Relaxed structures from a DFT study of an O vacancy near the interface of Al2O3 on Al0.25Ga0.75N(0001)

They can include metastable forms and reference structures, such as a clean host or a free molecule. Learned potentials proposed many of the starting structures, and made any amorphous part.

A reaction's end (Al71Ga56H5N75O78, charge +1), relaxed in HSE06:
285
Lattice="11.4785 0 0 -0.4415 11.47 0 -0.3357 -0.4538 23.5157" pbc="T T T"
N 3.472 0.87 0.009
N 5.552 3.171 0.033
N 2.511 3.985 0.12
N 10.931 4.783 0.129
N 7.816 5.483 0.07
N 0.783 10.072 0.051
N 0.339 1.671 0.205
N 8.702 2.394 0.169
N 4.688 6.275 0.215
N 6.892 8.578 0.199
N 6.516 0.153 0.324
N 1.715 7.068 0.287
N 10.014 7.836 0.335
N 3.922 9.315 0.252
N 9.098 10.91 0.329
Al 5.154 1.446 0.728
Ga 2.164 2.165 0.728
Ga 7.325 3.708 0.699
Ga 10.459 2.993 0.765
Ga 4.297 4.45 0.778
Ga 1.205 5.243 0.815
Ga 9.548 5.989 0.817
Ga 6.516 6.752 0.794
Ga 2.545 10.611 0.761
Ga 10.94 11.326 0.807
Al 8.265 0.708 0.888
Al 3.465 7.562 0.858
Ga 0.335 8.339 0.856
Ga 8.642 9.086 0.908
Al 5.64 9.827 0.867
N 5.155 1.388 2.671
N 2.14 2.16 2.701
N 10.502 2.961 2.713
N 7.379 3.719 2.692
N 4.3 4.481 2.732
N 6.506 6.789 2.743
N 3.383 7.551 2.74
N 2.536 10.66 2.719
N 10.936 11.361 2.749
N 8.227 0.674 2.764
N 1.226 5.293 2.763
N 9.595 6.004 2.768
N 0.378 8.298 2.795
N 8.708 9.082 2.821
N 5.642 9.882 2.751
Al 6.487 0.175 3.338
Al 3.429 0.923 3.337
Ga 5.622 3.185 3.326
Ga 0.353 1.688 3.356
Ga 8.72 2.468 3.355
Ga 2.535 3.966 3.351
Ga 10.936 4.739 3.384
Ga 7.816 5.495 3.363
Ga 4.737 6.274 3.36
Al 1.668 7.036 3.379
Ga 10.054 7.798 3.384
Ga 6.936 8.571 3.408
Ga 3.852 9.358 3.351
Ga 0.795 10.107 3.398
Ga 9.151 10.882 3.393
N 6.514 0.174 5.239
N 3.4 0.892 5.256
N 0.31 1.717 5.315
N 8.777 2.473 5.313
N 5.638 3.21 5.283
N 2.539 3.971 5.303
N 10.923 4.701 5.343
N 7.805 5.539 5.315
N 4.788 6.308 5.316
N 1.66 7.028 5.277
N 10.031 7.832 5.335
N 3.833 9.379 5.3
N 0.821 10.12 5.343
N 9.169 10.835 5.344
N 6.982 8.557 5.358
Ga 8.281 0.676 5.916
Ga 5.173 1.425 5.898
Ga 2.094 2.188 5.946
Al 10.5 2.953 5.944
Ga 7.41 3.729 5.916
Ga 4.315 4.501 5.896
Ga 9.601 6.02 5.918
Al 6.525 6.801 5.91
Ga 3.423 7.576 5.918
Ga 0.345 8.321 5.935
Al 8.731 9.081 5.926
Ga 5.626 9.864 5.909
Al 2.548 10.626 5.921
Ga 11.387 -0.086 5.956
Ga 1.219 5.248 5.951
N 4.274 4.494 7.841
N 6.536 6.805 7.8
N 8.758 9.099 7.824
N 2.574 10.604 7.823
N -0.049 -0.052 7.915
N 8.289 0.705 7.875
N 5.169 1.447 7.852
N 2.068 2.228 7.931
N 10.502 2.904 7.859
N 7.442 3.702 7.87
N 1.256 5.224 7.93
N 9.624 6.009 7.861
N 3.435 7.618 7.875
N 0.358 8.312 7.886
N 5.588 9.874 7.857
Ga 5.636 3.237 8.438
Ga 4.763 6.297 8.416
Ga 6.965 8.619 8.426
Ga 6.509 0.188 8.488
Ga 3.409 0.916 8.497
Al 0.337 1.689 8.53
Al 8.75 2.447 8.45
Al 2.577 3.975 8.484
Ga 10.914 4.719 8.5
Ga 7.848 5.524 8.46
Ga 1.684 7.047 8.512
Ga 10.065 7.793 8.489
Al 3.863 9.375 8.466
Ga 0.817 10.093 8.527
Ga 9.201 10.891 8.484
N 8.779 2.468 10.336
N 4.781 6.28 10.341
N 6.477 0.202 10.449
N 5.625 3.278 10.383
N 2.659 3.99 10.409
N 7.826 5.546 10.414
N 10.076 7.764 10.437
N 6.951 8.703 10.363
N 3.867 9.412 10.367
N 9.231 10.897 10.433
N 3.397 0.887 10.474
N 0.321 1.69 10.488
N 10.882 4.701 10.477
N 1.706 7.019 10.498
N 0.867 10.046 10.495
Ga 7.429 3.727 10.913
Ga 1.232 5.199 10.923
Ga 6.518 6.875 10.945
Ga 5.157 1.512 11.006
Ga 2.115 2.218 11.015
Al 10.456 2.931 11.017
Al 4.401 4.565 10.991
Ga 3.509 7.599 10.973
Ga 8.764 9.118 10.959
Al 5.608 9.911 10.98
Ga 8.291 0.685 11.054
Ga 0.351 8.259 11.131
Al 2.57 10.598 11.106
Ga -0.042 -0.177 11.161
Ga 9.552 6.023 11.153
H 8.292 0.705 12.594
O 6.622 7.362 12.714
O 5.355 9.918 12.727
O 4.83 2.025 12.84
O 10.424 2.957 12.849
O 7.408 3.449 12.77
O 4.753 4.762 12.768
O 1.079 4.969 12.775
O 3.91 7.494 12.78
O 9.102 8.991 12.782
O 2.618 10.788 12.91
O 1.962 2.383 12.967
O 9.03 6.155 13.01
O 0.24 7.888 13.031
O -0.206 10.76 12.972
Al 8.169 7.718 13.524
Al 0.583 3.413 13.557
Al 5.754 3.409 13.625
Al 5.357 8.309 13.688
Al 8.796 2.905 13.801
Al 4.036 6.062 13.799
Al 0.843 6.406 13.817
Al 4.195 10.749 13.833
Al 10.602 9.241 13.895
Al 3.421 2.12 13.954
Al 1.172 11.133 14.192
O 8.738 1.314 14.621
O 2.443 6.199 14.645
O 6.983 8.576 14.749
O 5.589 0.42 14.812
O -0.33 5.614 14.808
Al 9.34 5.836 14.769
O 4.215 3.482 14.862
O 5.154 6.775 14.924
O 4.266 9.315 14.868
O 3.155 0.676 14.986
O 9.507 7.67 15.012
O 9.475 10.225 15.038
O 0.481 0.764 15.088
O 6.84 2.956 15.066
O 9.284 4.003 15.118
O 0.719 9.632 15.106
Al 10.196 0.45 15.239
O 0.656 3.294 15.306
Al 7.105 1.071 15.43
O 7.575 5.808 15.572
Al 8.077 9.513 15.847
Al 6.562 7.239 16.011
Al 10.891 4.405 16.097
Al 7.435 4.152 16.274
Al 4.548 0.783 16.353
Al 2.359 6.497 16.379
O 7.304 10.989 16.409
Al 0.551 1.886 16.562
Al 4.268 3.886 16.599
Al 4.2 9.088 16.567
O 0.87 7.27 16.719
Al 0.656 9.005 16.743
O 10.3 1.294 16.766
H 3.022 7.985 16.765
O 9.84 5.726 16.931
O 6.198 1.358 17.013
Al 9.613 7.495 16.977
O 7.943 8.133 16.991
O 3.806 2.272 17.153
O 3.093 5.136 17.232
O 5.401 7.966 17.244
O 5.863 4.417 17.251
O 10.467 9.015 17.324
O 4.002 10.687 17.299
O -0.205 3.412 17.533
O 8.51 3.715 17.658
Al 7.173 0.273 17.923
O 1.496 1.288 17.982
Al 9.592 2.357 17.972
O 1.506 9.702 18.217
Al 9.074 5.26 18.605
O 8.479 1.107 18.659
Al 3.253 2.211 18.838
O 9.692 7.149 18.922
Al 5.052 7.576 18.94
Al 1.511 -0.154 19.045
Al 5.845 4.541 19.1
Al 10.184 9.233 19.067
O 5.883 10.729 19.098
O 2.083 3.574 19.2
O 4.589 5.91 19.244
O 3.699 8.721 19.188
Al 4.081 10.561 19.224
O -0.654 10.926 19.238
Al 0.256 3.376 19.338
Al 2.872 5.212 19.254
O 1.614 6.527 19.304
O 8.621 10.071 19.308
O 3.37 0.481 19.441
O 10.543 2.072 19.481
O 4.76 3.172 19.543
O 10.63 4.851 19.505
Al 1.897 8.343 19.472
Al 9.828 0.402 19.607
O 7.502 5.113 19.57
Al -0.226 6.585 19.737
O 6.449 8.03 19.838
Al 7.049 9.627 19.782
O 0.097 8.433 19.941
O 1.154 11.06 20.987
O 6.696 2.008 21.227
O 0.525 3.533 21.216
O 3.013 5.027 21.166
O 3.962 10.493 21.175
O 9.27 0.539 21.322
O 2.032 8.532 21.306
O 3.366 2.173 21.404
Al 5.197 2.836 21.436
O 5.755 4.681 21.39
Al 3.156 0.341 21.549
O 8.911 3.767 21.481
Al 7.559 5.036 21.535
O 10.782 6.283 21.48
O 7.181 9.676 21.544
O 7.978 6.833 21.611
O 4.781 7.532 21.591
O 9.983 9.177 21.597
Al 0.467 9.485 21.619
Al 10.57 4.455 21.74
Al 8.305 2.041 21.798
Al 2.214 3.537 21.758
Al 6.584 7.98 21.779
Al 4.428 5.796 21.874
Al 3.632 8.892 21.906
Al 9.584 7.449 22.031
Al 8.716 10.388 22.027
H -0.01 1.199 22.701
H 6.216 -0.328 22.817
H 1.353 6.639 22.784

A reaction's end (Al71Ga56H5N75O78, charge +1), relaxed in HSE06:
285
Lattice="11.4785 0 0 -0.4415 11.47 0 -0.3357 -0.4538 23.5157" pbc="T T T"
N 3.474 0.868 0.01
N 5.553 3.168 0.037
N 2.511 3.985 0.115
N 10.93 4.782 0.129
N 7.815 5.481 0.071
N 0.786 10.07 0.051
N 0.339 1.669 0.206
N 8.702 2.392 0.171
N 4.687 6.274 0.204
N 6.893 8.576 0.199
N 6.517 0.151 0.326
N 1.715 7.066 0.285
N 10.014 7.833 0.339
N 3.923 9.313 0.252
N 9.098 10.909 0.335
Al 5.155 1.445 0.728
Ga 2.167 2.165 0.723
Ga 7.324 3.707 0.698
Ga 10.459 2.991 0.764
Ga 4.298 4.45 0.772
Ga 1.205 5.24 0.81
Ga 9.546 5.987 0.817
Ga 6.513 6.749 0.789
Ga 2.545 10.61 0.76
Ga 10.942 11.324 0.806
Al 8.265 0.706 0.889
Al 3.466 7.558 0.853
Ga 0.335 8.338 0.855
Ga 8.641 9.084 0.908
Al 5.641 9.825 0.866
N 5.154 1.386 2.673
N 2.14 2.16 2.7
N 10.501 2.959 2.713
N 7.379 3.717 2.694
N 4.299 4.48 2.73
N 6.504 6.787 2.742
N 3.383 7.549 2.739
N 2.536 10.659 2.721
N 8.226 0.673 2.766
N 1.225 5.291 2.762
N 9.594 6.002 2.769
N 0.378 8.297 2.795
N 8.706 9.081 2.823
N 5.641 9.881 2.752
N 10.936 11.36 2.75
Al 6.486 0.174 3.338
Al 3.428 0.922 3.337
Ga 5.621 3.184 3.324
Ga 2.535 3.965 3.348
Ga 3.851 9.356 3.348
Ga 0.353 1.687 3.354
Ga 8.719 2.467 3.355
Ga 10.935 4.737 3.382
Ga 7.814 5.493 3.363
Ga 4.736 6.273 3.358
Al 1.667 7.034 3.376
Ga 10.053 7.797 3.382
Ga 6.935 8.569 3.407
Ga 0.795 10.105 3.397
Ga 9.15 10.881 3.392
N 6.512 0.174 5.24
N 3.398 0.892 5.258
N 0.308 1.717 5.315
N 8.775 2.472 5.316
N 5.636 3.209 5.284
N 2.539 3.97 5.303
N 10.922 4.7 5.343
N 7.803 5.538 5.318
N 4.786 6.307 5.318
N 1.659 7.027 5.276
N 10.029 7.831 5.335
N 3.831 9.379 5.301
N 0.819 10.12 5.344
N 9.166 10.834 5.346
N 6.98 8.556 5.359
Ga 8.278 0.675 5.917
Ga 5.171 1.424 5.899
Ga 2.092 2.188 5.944
Al 10.498 2.953 5.944
Ga 7.408 3.727 5.915
Ga 4.313 4.5 5.896
Ga 1.218 5.247 5.948
Ga 9.6 6.019 5.916
Al 6.523 6.8 5.911
Ga 3.422 7.575 5.916
Ga 0.343 8.319 5.93
Al 8.729 9.08 5.924
Ga 5.624 9.864 5.906
Al 2.546 10.625 5.92
Ga 11.384 -0.086 5.953
N 4.273 4.494 7.845
N 6.534 6.806 7.804
N 8.755 9.098 7.825
N 2.57 10.605 7.825
N -0.053 -0.051 7.913
N 8.284 0.705 7.879
N 5.166 1.447 7.857
N 2.065 2.229 7.931
N 10.5 2.905 7.861
N 7.438 3.699 7.872
N 1.255 5.224 7.93
N 9.624 6.007 7.86
N 3.434 7.619 7.876
N 0.354 8.309 7.883
N 5.585 9.876 7.856
Ga 5.633 3.236 8.443
Ga 4.759 6.297 8.415
Ga 6.961 8.623 8.425
Ga 6.505 0.186 8.494
Ga 3.404 0.919 8.496
Al 0.333 1.69 8.528
Al 8.748 2.447 8.453
Al 2.574 3.975 8.485
Ga 10.916 4.718 8.502
Ga 7.849 5.52 8.454
Ga 1.682 7.047 8.509
Ga 10.062 7.79 8.487
Al 3.862 9.376 8.463
Ga 0.809 10.091 8.518
Ga 9.197 10.891 8.481
N 8.777 2.469 10.341
N 4.78 6.283 10.346
N 5.62 3.277 10.394
N 2.658 3.992 10.411
N 7.829 5.539 10.408
N 10.072 7.76 10.436
N 6.942 8.712 10.366
N 3.866 9.414 10.368
N 9.225 10.897 10.43
N 6.47 0.2 10.463
N 3.39 0.89 10.477
N 0.316 1.69 10.488
N 10.889 4.702 10.482
N 1.706 7.024 10.495
N 0.854 10.042 10.485
Ga 7.427 3.725 10.921
Ga 1.237 5.206 10.933
Ga 6.529 6.873 10.919
Ga 5.149 1.513 11.009
Ga 2.105 2.224 11.02
Al 10.457 2.933 11.02
Al 4.397 4.568 10.994
Ga 3.505 7.602 10.967
Ga 8.763 9.117 10.955
Al 5.597 9.914 10.998
Ga 8.291 0.686 11.056
Ga 0.346 8.253 11.133
Al 2.554 10.595 11.081
Ga -0.048 -0.176 11.154
Ga 9.553 6.017 11.156
H 8.294 0.705 12.597
O 6.665 7.364 12.686
O 7.401 3.439 12.777
O 4.749 4.761 12.773
O 1.122 4.996 12.784
O 3.913 7.515 12.788
O 9.113 8.989 12.774
O 5.314 9.915 12.767
O 4.831 1.984 12.874
O 10.424 2.972 12.851
O 2.587 10.757 12.88
O 1.947 2.4 12.974
O 9.023 6.136 13.004
O 0.25 7.886 13.038
O -0.216 10.767 12.967
Al 8.202 7.71 13.527
Al 5.752 3.398 13.637
Al 0.573 3.461 13.571
Al 5.426 8.275 13.634
Al 8.799 2.891 13.8
Al 4.021 6.059 13.811
Al 4.144 10.852 13.812
Al 0.852 6.413 13.866
Al 10.61 9.236 13.887
Al 3.4 2.154 13.964
Al 1.155 11.134 14.175
H 3.239 8.806 14.525
O 8.748 1.302 14.619
O -0.358 5.543 14.746
O 2.455 6.243 14.672
O 6.969 8.609 14.738
Al 9.32 5.807 14.772
O 5.636 0.318 14.862
O 3.214 0.64 14.92
O 4.199 3.506 14.859
O 5.169 6.835 14.874
O 4.001 9.307 14.862
O 9.511 7.651 14.988
O 9.489 10.213 15.031
O 0.496 0.748 15.11
O 6.82 2.925 15.075
O 9.251 3.981 15.131
O 0.754 9.62 15.081
Al 10.202 0.439 15.255
O 0.66 3.279 15.315
Al 7.125 1.054 15.451
O 7.545 5.808 15.56
Al 8.086 9.519 15.848
Al 6.553 7.264 16.018
Al 10.905 4.407 16.103
Al 7.43 4.144 16.268
Al 4.573 0.728 16.384
Al 2.439 6.684 16.447
O 7.365 11.007 16.431
Al 0.549 1.884 16.576
Al 4.238 3.894 16.607
O 0.784 7.211 16.647
Al 0.714 8.963 16.725
O 10.301 1.292 16.774
Al 3.882 8.891 16.753
O 9.825 5.716 16.898
O 6.203 1.328 17.033
Al 9.659 7.494 16.954
O 7.966 8.128 16.968
O 3.807 2.248 17.128
O 5.853 4.406 17.242
O 3.081 5.149 17.24
O 5.384 7.967 17.236
O 10.502 9.024 17.3
O 3.978 10.631 17.3
O -0.208 3.41 17.537
O 8.503 3.713 17.661
Al 7.197 0.261 17.942
O 1.507 1.284 17.983
Al 9.595 2.363 17.98
O 1.501 9.698 18.235
Al 9.068 5.265 18.592
O 8.485 1.117 18.68
Al 3.249 2.201 18.82
O 9.702 7.141 18.89
Al 5.07 7.558 18.931
Al 10.204 9.247 19.036
Al 1.518 -0.155 19.052
Al 5.844 4.53 19.089
O 5.896 10.723 19.105
O 2.084 3.565 19.198
Al 2.869 5.213 19.209
O 3.714 8.717 19.17
Al 4.094 10.56 19.217
O -0.647 10.935 19.239
Al 0.258 3.382 19.342
O 4.598 5.9 19.256
O 1.602 6.526 19.294
O 8.632 10.068 19.296
O 3.377 0.479 19.441
O 10.553 2.074 19.487
O 4.763 3.157 19.531
O 10.622 4.851 19.498
Al 1.9 8.334 19.467
Al 9.837 0.407 19.615
O 7.499 5.113 19.565
Al -0.23 6.585 19.73
O 6.461 8.019 19.835
Al 7.063 9.614 19.778
O 0.091 8.433 19.942
O 1.158 11.06 20.991
O 6.694 1.997 21.23
O 0.524 3.54 21.216
O 3.009 5.029 21.151
O 3.965 10.489 21.173
O 9.274 0.536 21.328
O 2.037 8.53 21.298
O 3.37 2.172 21.409
Al 5.196 2.83 21.428
O 5.755 4.67 21.391
Al 3.162 0.34 21.546
O 8.908 3.763 21.481
Al 7.557 5.032 21.529
O 10.777 6.282 21.475
O 7.191 9.669 21.54
O 7.981 6.828 21.612
O 4.785 7.533 21.587
O 9.987 9.177 21.611
Al 0.467 9.482 21.614
Al 2.217 3.541 21.747
Al 10.566 4.456 21.738
Al 8.303 2.037 21.798
Al 6.587 7.976 21.777
Al 4.426 5.793 21.856
Al 3.635 8.891 21.906
Al 9.585 7.45 22.034
Al 8.72 10.384 22.032
H -0.01 1.197 22.702
H 6.217 -0.328 22.818
H 1.352 6.636 22.782
